Relaxed surfaces of SnMgAg2O4 (C2/c)

Miller indices refer to the conventional cell with roughly a = 13.1 Å, b = 6.3 Å, c = 5.4 Å, beta = 106.1°. A slab's termination, or an adsorbate's site, needn't be the most stable one. Unless it was free, the lattice is the bulk crystal's, which may come from another functional.

A (001) slab (8 Ag, 4 Mg, 16 O and 4 Sn atoms), relaxed in r2SCAN+rVV10:
32
Lattice="6.2454 0 0 -3.1227 6.4948 0 0 0 23.3744" pbc="T T F"
O -0.766 5.53 7.24
O 2.379 5.59 7.238
Sn 0.824 0.138 7.849
Ag 2.34 3.575 7.829
Mg 3.897 0.136 7.855
Ag -0.761 3.571 7.863
O 2.299 1.508 8.229
O 5.507 1.528 8.323
O -2.361 6.335 9.885
O 0.791 6.34 9.861
Mg 2.375 1.105 10.371
Sn 5.414 1.105 10.381
Ag 0.788 4.347 10.403
Ag 3.896 4.317 10.44
O 0.753 2.33 10.956
O 3.913 2.328 10.953
O 2.333 0.611 12.421
O 5.492 0.608 12.419
Ag -0.773 5.116 12.935
Sn 0.831 1.833 12.994
Mg 3.871 1.834 13.003
Ag 2.334 5.086 12.972
O -0.761 3.098 13.489
O 2.331 3.093 13.514
O 0.739 1.411 15.051
O 3.946 1.431 15.145
Sn -0.824 2.8 15.525
Mg 2.349 2.802 15.519
Ag -2.362 5.862 15.511
Ag 0.783 5.859 15.545
O 0.744 3.843 16.136
O 3.889 3.903 16.134

A (11-1) slab (12 Ag, 6 Mg, 24 O and 6 Sn atoms), relaxed in r2SCAN+rVV10:
48
Lattice="7.2065 0 0 -3.1762 7.2093 0 0 0 26.0586" pbc="T T F"
O 4.435 5.915 7.236
Ag -0.901 5.017 7.576
Mg 2.702 5.023 7.649
O 0.96 4.114 7.69
O 1.816 1.3 8.26
Sn 0.17 0.18 8.563
Ag 3.64 0.355 8.608
O 2.31 6.654 8.706
Sn 1.36 3.009 9.331
O 3.162 3.971 9.283
Ag 4.96 2.96 9.503
O -0.413 1.934 9.563
O -2.698 6.593 10.372
Mg 2.696 5.623 10.524
Ag -0.911 5.576 10.573
O 0.896 4.546 10.71
O 1.792 2.065 11.209
Mg -0.027 1.004 11.537
Ag 3.592 1.026 11.522
O 5.378 0 11.764
O 3.111 4.659 12.351
Sn 1.311 3.604 12.521
Ag 4.939 3.64 12.521
O -0.467 2.636 12.698
O 0.409 0.09 13.36
Ag -0.967 6.296 13.537
Sn 2.661 6.332 13.538
O 0.861 5.277 13.708
O 1.771 2.726 14.295
Mg -0.031 1.723 14.522
Ag 3.557 1.7 14.536
O 5.357 0.662 14.85
O 3.076 5.39 15.349
Mg 1.276 4.313 15.535
Ag 4.883 4.36 15.486
O -0.536 3.342 15.686
O 0.355 0.793 16.495
Ag -0.987 6.975 16.556
Sn 2.613 6.926 16.727
O 0.81 5.964 16.775
O 1.662 3.281 17.352
Ag 3.508 2.371 17.451
Sn -0.228 2.546 17.495
O 5.333 1.426 17.798
Mg 1.27 4.913 18.409
O 3.012 5.821 18.368
Ag 4.873 4.918 18.483
O -0.463 4.021 18.823

A (22-1) slab (16 Ag, 8 Mg, 32 O and 8 Sn atoms), relaxed in r2SCAN+rVV10:
64
Lattice="7.2065 0 0 -1.8521 11.2777 0 0 0 23.3952" pbc="T T F"
O 4.565 5.648 7.236
O -1.337 8.432 7.249
O -0.082 11.26 7.185
O 3.218 2.791 7.317
Mg 1.586 1.908 7.819
Ag 1.751 10.431 7.813
Ag 4.931 1.917 7.863
Mg 2.918 4.632 7.863
Ag 6.333 4.776 7.881
Sn 4.187 7.454 7.912
Ag 0.495 7.587 7.874
Sn -1.676 10.342 7.852
O 3.656 9.501 8.141
O 6.781 1.001 8.345
O 0.94 3.865 8.34
O 2.328 6.715 8.268
O 1.771 1.708 9.888
O 3.127 4.586 9.901
O 4.498 7.418 9.891
O -1.372 10.18 9.863
Sn 1.351 3.72 10.326
Sn -0.045 0.866 10.424
Ag 3.618 0.851 10.386
Ag 4.925 3.703 10.404
Mg 2.68 6.523 10.366
Ag -0.934 6.516 10.466
Ag 0.442 9.3 10.453
Mg 4.002 9.306 10.459
O -0.449 2.828 10.921
O 3.564 11.251 10.916
O 0.872 5.628 11.012
O 2.231 8.44 10.993
O 0.417 0.664 12.402
O 1.776 3.476 12.383
O 3.097 6.275 12.474
O 4.438 9.131 12.48
Ag 3.583 2.588 12.929
Ag 0.354 11.081 12.943
Mg 4 11.076 12.936
Mg -0.031 2.581 13.029
Ag 4.93 5.401 12.991
Sn 2.693 8.238 12.971
Ag -0.97 8.253 13.009
Sn 1.298 5.384 13.069
O 5.357 1.686 13.504
O -0.479 4.518 13.495
O 0.877 7.396 13.507
O 2.168 10.202 13.532
O 3.074 8.102 15.05
O 0.32 2.389 15.128
O 1.708 5.239 15.056
O 4.347 10.88 15.254
Ag 2.153 1.517 15.521
Sn 5.668 1.65 15.483
Ag 3.522 4.328 15.514
Mg -0.27 4.472 15.532
Ag 4.924 7.187 15.532
Sn 2.472 10.04 15.543
Mg 1.062 7.196 15.576
Ag -0.955 9.951 15.582
O 3.985 0.672 16.146
O -0.57 6.313 16.078
O 5.289 3.455 16.159
O 0.878 9.121 16.21

A (22-3) slab (28 Ag, 14 Mg, 56 O and 14 Sn atoms), relaxed in r2SCAN+rVV10:
112
Lattice="7.2065 0 0 -3.6462 18.7608 0 0 0 25.357" pbc="T T F"
O 1.91 17.743 7.115
O 1.711 0.871 7.201
O 4.401 5.679 7.213
O 0.927 3.792 7.268
Mg 2.661 4.739 7.419
Ag 6.271 4.73 7.365
Sn -3.62 18.641 7.462
Ag -0.007 18.641 7.488
Sn 1.336 2.416 8.673
O 6.748 1.34 8.771
O 3.128 3.349 8.777
O 2.277 6.088 8.805
Sn 4.171 6.855 8.82
O -1.387 7.993 8.78
O 4.978 10.844 8.787
O 1.254 12.642 8.807
O 0.428 15.47 8.844
Ag 4.914 2.341 8.873
Ag 0.442 7.026 8.91
Ag 3.111 11.746 8.898
Mg 2.064 16.515 8.878
O -3.218 17.347 8.886
Mg -0.488 11.758 8.993
Ag -1.357 16.413 8.952
O 3.582 8.334 10.169
Sn 5.352 9.462 10.191
Sn 0.857 14.038 10.226
O 1.78 1.081 10.267
O 0.881 3.616 10.333
Ag 1.762 9.385 10.332
O 2.66 15.147 10.342
Ag 3.59 0.011 10.423
Mg 2.666 4.727 10.369
Ag 6.281 4.667 10.413
O 4.478 5.675 10.411
O -0.051 10.373 10.371
O -0.959 13.103 10.374
Ag 4.457 14.093 10.425
O 1.757 17.781 10.433
Mg 3.558 18.712 10.471
O -1.426 8.124 11.819
O 6.753 1.331 11.899
Sn 1.313 2.309 11.907
Ag 4.941 2.338 11.926
O 3.106 3.373 11.932
O 2.171 5.996 11.923
Mg 3.978 7.045 11.886
Ag 0.39 7.075 11.891
O 4.859 10.665 11.855
Mg -0.48 11.788 11.92
Ag 3.067 11.77 11.875
O 1.303 12.841 11.854
O 0.43 15.403 11.876
Sn 2.212 16.433 11.937
Ag -1.406 16.398 11.97
O -3.209 17.438 11.98
O 1.802 1.067 13.434
O 0.866 3.689 13.425
Ag 6.238 4.725 13.431
Sn 2.659 4.754 13.45
O 3.535 8.386 13.377
Ag 1.732 9.425 13.388
Sn 5.321 9.391 13.42
Mg 0.806 14.035 13.437
Mg 7.201 0.018 13.471
O 4.426 5.732 13.458
O -0.103 10.421 13.481
O -0.977 12.983 13.503
Ag 4.465 14.053 13.482
O 2.674 15.159 13.502
O 1.752 17.7 13.538
Ag -0.064 18.749 13.466
O 6.701 1.388 14.946
Ag 4.898 2.396 14.944
Ag 0.383 7.052 14.934
Mg 3.974 7.112 14.886
O -1.431 8.043 14.925
Ag 3.076 11.731 14.932
Mg 1.307 2.336 14.988
O 3.091 3.447 15.024
O 4.872 10.677 15.015
O 1.286 12.721 14.984
O 0.377 15.451 14.986
Ag -1.436 16.439 15.025
O 2.192 5.982 15.09
Sn -0.531 11.786 15.131
Sn 2.18 16.362 15.166
O -3.256 17.49 15.188
Ag 3.53 0.037 16.447
Ag 1.683 9.41 16.405
Mg 0.815 14.066 16.364
Sn 7.008 0.208 16.537
Ag 6.265 4.722 16.484
O 3.544 8.477 16.471
Mg -1.738 9.309 16.479
O -0.102 10.353 16.513
O -0.928 13.182 16.55
Ag 4.422 14.078 16.459
O 1.696 0.975 16.552
O 0.845 3.714 16.58
O 4.431 5.723 16.586
O 2.555 14.979 16.57
O 1.713 17.831 16.577
Sn 2.636 4.647 16.684
Mg 1.311 2.324 17.938
Ag 0.334 7.183 17.869
Sn 3.946 7.183 17.895
Ag 4.908 2.333 17.992
O 6.778 1.384 18.144
O 3.046 3.271 18.089
O 2.261 6.192 18.156
O 5.623 8.081 18.242
